Relaxed structures: Fm-3m Cu(111) on R-3 CaPtF6(01-12)

16 cells of Cu(111) on 3 of CaPtF6(01-12), with [10-1] along [2-1-10]; the film is strained by +0.4% and −0.9% in the plane and +0.2% along its normal. The learned potential PET-MAD placed the film on the substrate, for up to three pairs of terminations. DFT then relaxed up to 6 Å on each side of the interface, with the rest of the substrate held and the rest of the film rigid, and the same atoms of each slab alone.

The interface (Ca15Cu96F90Pt15), relaxed in r2SCAN+rVV10:
216
Lattice="5.0675 0 0 0 17.3325 0 0 0 44.8" pbc="T T F"
F 3.464 0.217 7.081
F 3.464 5.995 7.081
F 3.464 11.773 7.081
F 1.065 0.809 8.149
F 1.885 3.914 8.098
F 1.065 6.587 8.149
F 1.885 9.692 8.098
F 1.065 12.364 8.149
F 1.885 15.469 8.098
Pt 2.625 5.602 8.745
Pt 2.625 11.379 8.745
Pt 2.625 17.157 8.745
Ca 0.141 2.684 8.873
Ca 0.141 8.461 8.873
Ca 0.141 14.239 8.873
F 4.182 4.605 9.327
F 4.182 10.383 9.327
F 4.182 16.16 9.327
F 3.348 1.51 9.388
F 3.348 7.287 9.388
F 3.348 13.065 9.388
F 1.783 5.184 10.484
F 1.783 10.961 10.484
F 1.783 16.739 10.484
F 0.885 2.327 10.907
F 0.885 8.105 10.907
F 0.885 13.882 10.907
F 3.521 2.965 11.939
F 3.521 8.743 11.939
F 3.521 14.52 11.939
F 4.359 0.303 11.979
F 4.359 6.08 11.979
F 4.359 11.858 11.979
Pt 0 1.999 12.606
Ca 2.534 4.888 12.606
Pt 0 7.776 12.606
Ca 2.534 10.665 12.606
Pt 0 13.554 12.606
Ca 2.534 16.443 12.606
F 0.708 3.704 13.224
F 0.708 9.482 13.224
F 0.708 15.259 13.224
F 1.564 1.044 13.265
F 1.564 6.822 13.265
F 1.564 12.599 13.265
F 4.212 1.666 14.323
F 4.212 7.443 14.323
F 4.212 13.22 14.323
F 3.389 4.555 14.673
F 3.389 10.332 14.673
F 3.389 16.11 14.673
F 0.97 5.176 15.73
F 0.97 10.954 15.73
F 0.97 16.731 15.73
F 1.825 2.516 15.771
F 1.825 8.294 15.771
F 1.825 14.071 15.771
Ca 0 1.333 16.39
Pt 2.534 4.221 16.39
Ca 0 7.11 16.39
Pt 2.534 9.999 16.39
Ca 0 12.888 16.39
Pt 2.534 15.776 16.39
F 3.242 0.149 17.009
F 4.098 3.267 17.049
F 3.242 5.926 17.009
F 4.098 9.044 17.049
F 3.242 11.704 17.009
F 4.098 14.822 17.049
F 1.678 3.888 18.107
F 1.678 9.665 18.107
F 1.678 15.443 18.107
F 0.856 1 18.457
F 0.856 6.777 18.457
F 0.856 12.555 18.457
F 3.504 1.621 19.515
F 3.504 7.398 19.515
F 3.504 13.176 19.515
F 4.359 4.739 19.555
F 4.359 10.516 19.555
F 4.359 16.294 19.555
Pt 5.046 0.677 20.152
Ca 2.555 3.537 20.202
Pt 5.058 6.435 20.153
Ca 2.532 9.326 20.175
Pt 5.067 12.222 20.165
Ca 2.634 15.111 20.33
F 0.693 2.383 20.754
F 1.52 5.449 20.833
F 0.718 8.123 20.761
F 0.747 13.895 20.813
F 1.538 11.261 20.873
F 1.444 16.965 20.901
F 4.082 0.536 21.807
F 4.166 6.045 21.834
F 4.214 11.9 21.885
F 3.395 8.651 22.137
F 3.349 3.275 22.342
F 3.636 15.266 22.306
F 1.726 0.855 23.234
F 1.081 9.412 23.219
F 1.716 6.64 23.489
Ca 4.949 16.683 23.452
F 1.028 3.545 23.656
Ca 4.893 5.375 23.783
Pt 2.566 8.366 23.908
Ca 0.146 11.374 23.85
Pt 2.589 2.421 24.008
F 2.05 12.533 24.161
F 4.138 1.314 24.435
F 3.395 10.047 24.424
F 1.278 15.264 24.438
F 4.061 7.312 24.642
Pt 2.869 14.188 24.826
F 3.425 4 24.888
F 4.527 13.134 25.127
F 3.773 15.913 25.286
F 1.82 1.701 25.704
F 1.743 8.211 25.697
F 0.535 10.683 25.916
Cu 0.245 13.687 27.419
Cu 2.753 13.707 27.396
Cu 4.058 15.867 27.408
Cu 0.246 0.682 27.505
Cu 2.799 0.684 27.48
Cu 1.523 2.871 27.495
Cu 4.086 2.857 27.515
Cu 0.276 4.994 27.501
Cu 2.819 4.99 27.469
Cu 1.542 7.103 27.469
Cu 4.084 7.126 27.47
Cu 0.246 9.296 27.472
Cu 2.823 9.324 27.518
Cu 1.575 11.534 27.465
Cu 4.045 11.526 27.475
Cu 1.506 15.852 27.461
Cu 4.059 14.382 29.449
Cu 1.535 1.376 29.514
Cu 4.061 1.379 29.512
Cu 0.279 3.542 29.527
Cu 2.802 3.545 29.519
Cu 1.548 5.72 29.51
Cu 4.073 5.713 29.517
Cu 0.28 7.895 29.48
Cu 2.81 7.88 29.503
Cu 1.536 10.058 29.503
Cu 4.077 10.058 29.497
Cu 0.272 12.226 29.483
Cu 2.8 12.228 29.459
Cu 1.527 14.374 29.47
Cu 0.255 16.533 29.483
Cu 2.8 16.539 29.474
Cu 0.276 6.414 31.549
Cu 0.273 10.744 31.549
Cu 2.81 10.744 31.548
Cu 1.543 12.901 31.544
Cu 4.07 12.902 31.535
Cu 0.269 15.057 31.539
Cu 2.804 15.061 31.535
Cu 1.536 17.221 31.542
Cu 4.07 17.224 31.549
Cu 0.27 2.06 31.562
Cu 2.804 2.063 31.565
Cu 1.541 4.24 31.563
Cu 4.075 4.236 31.558
Cu 2.81 6.41 31.562
Cu 1.544 8.577 31.554
Cu 4.077 8.576 31.552
Cu 0.273 0.592 33.603
Cu 2.807 0.592 33.603
Cu 1.54 2.758 33.603
Cu 4.074 2.758 33.603
Cu 0.273 4.925 33.603
Cu 2.807 4.925 33.603
Cu 1.54 7.091 33.603
Cu 4.074 7.091 33.603
Cu 0.273 9.258 33.603
Cu 2.807 9.258 33.603
Cu 1.54 11.425 33.603
Cu 4.074 11.425 33.603
Cu 0.273 13.591 33.603
Cu 2.807 13.591 33.603
Cu 1.54 15.758 33.603
Cu 4.074 15.758 33.603
Cu 1.536 1.301 35.639
Cu 4.07 1.301 35.639
Cu 0.269 3.467 35.639
Cu 2.803 3.467 35.639
Cu 1.536 5.634 35.639
Cu 4.07 5.634 35.639
Cu 0.269 7.801 35.639
Cu 2.803 7.801 35.639
Cu 1.536 9.967 35.639
Cu 4.07 9.967 35.639
Cu 0.269 12.134 35.639
Cu 2.803 12.134 35.639
Cu 1.536 14.3 35.639
Cu 4.07 14.3 35.639
Cu 0.269 16.467 35.639
Cu 2.803 16.467 35.639
Cu 0.27 2.016 37.67
Cu 2.804 2.016 37.67
Cu 1.537 4.182 37.67
Cu 4.071 4.182 37.67
Cu 0.27 6.349 37.67
Cu 2.804 6.349 37.67
Cu 1.537 8.515 37.67
Cu 4.071 8.515 37.67
Cu 0.27 10.682 37.67
Cu 2.804 10.682 37.67
Cu 1.537 12.848 37.67
Cu 4.071 12.848 37.67
Cu 0.27 15.015 37.67
Cu 2.804 15.015 37.67
Cu 1.537 17.182 37.67
Cu 4.071 17.182 37.67

The strained slab of Fm-3m Cu(111) alone (Cu96), relaxed in r2SCAN+rVV10:
96
Lattice="5.0675 0 0 0 17.3325 0 0 0 24" pbc="T T F"
Cu 0.307 0.669 6.882
Cu 2.841 0.669 6.882
Cu 1.573 2.836 6.882
Cu 4.107 2.836 6.883
Cu 0.307 5.002 6.883
Cu 2.84 5.003 6.883
Cu 1.574 7.169 6.883
Cu 4.108 7.169 6.882
Cu 0.307 9.335 6.882
Cu 2.842 9.336 6.882
Cu 1.574 11.502 6.882
Cu 4.108 11.502 6.883
Cu 0.307 13.669 6.882
Cu 2.841 13.669 6.882
Cu 1.573 15.835 6.883
Cu 4.107 15.835 6.883
Cu 1.573 1.38 8.917
Cu 4.108 1.38 8.918
Cu 0.306 3.546 8.918
Cu 2.84 3.546 8.918
Cu 1.573 5.713 8.918
Cu 4.107 5.713 8.918
Cu 0.305 7.879 8.918
Cu 2.84 7.88 8.918
Cu 1.573 10.046 8.917
Cu 4.107 10.046 8.918
Cu 0.307 12.213 8.918
Cu 2.84 12.212 8.918
Cu 1.575 14.38 8.917
Cu 4.108 14.379 8.918
Cu 0.306 16.546 8.918
Cu 2.84 16.546 8.918
Cu 0.306 2.08 10.969
Cu 2.84 2.08 10.969
Cu 1.573 4.246 10.969
Cu 4.107 4.247 10.969
Cu 0.307 6.413 10.97
Cu 2.84 6.413 10.969
Cu 1.573 8.58 10.969
Cu 4.107 8.579 10.969
Cu 0.307 10.746 10.969
Cu 2.84 10.746 10.969
Cu 1.573 12.913 10.969
Cu 4.106 12.912 10.969
Cu 0.307 15.079 10.969
Cu 2.841 15.079 10.969
Cu 1.573 17.246 10.969
Cu 4.107 17.246 10.97
Cu 0.306 0.616 13.018
Cu 2.84 0.616 13.018
Cu 1.573 2.783 13.018
Cu 4.107 2.783 13.018
Cu 0.306 4.95 13.018
Cu 2.84 4.95 13.018
Cu 1.573 7.116 13.018
Cu 4.107 7.116 13.018
Cu 0.306 9.283 13.018
Cu 2.84 9.283 13.018
Cu 1.573 11.449 13.018
Cu 4.107 11.449 13.018
Cu 0.306 13.616 13.018
Cu 2.84 13.616 13.018
Cu 1.573 15.782 13.018
Cu 4.107 15.782 13.018
Cu 1.569 1.325 15.054
Cu 4.103 1.325 15.054
Cu 0.302 3.492 15.054
Cu 2.836 3.492 15.054
Cu 1.569 5.659 15.054
Cu 4.103 5.659 15.054
Cu 0.302 7.825 15.054
Cu 2.836 7.825 15.054
Cu 1.569 9.992 15.054
Cu 4.103 9.992 15.054
Cu 0.302 12.158 15.054
Cu 2.836 12.158 15.054
Cu 1.569 14.325 15.054
Cu 4.103 14.325 15.054
Cu 0.302 16.491 15.054
Cu 2.836 16.491 15.054
Cu 0.303 2.04 17.085
Cu 2.837 2.04 17.085
Cu 1.57 4.207 17.085
Cu 4.104 4.207 17.085
Cu 0.303 6.373 17.085
Cu 2.837 6.373 17.085
Cu 1.57 8.54 17.085
Cu 4.104 8.54 17.085
Cu 0.303 10.707 17.085
Cu 2.837 10.707 17.085
Cu 1.57 12.873 17.085
Cu 4.104 12.873 17.085
Cu 0.303 15.04 17.085
Cu 2.837 15.04 17.085
Cu 1.57 17.206 17.085
Cu 4.104 17.206 17.085
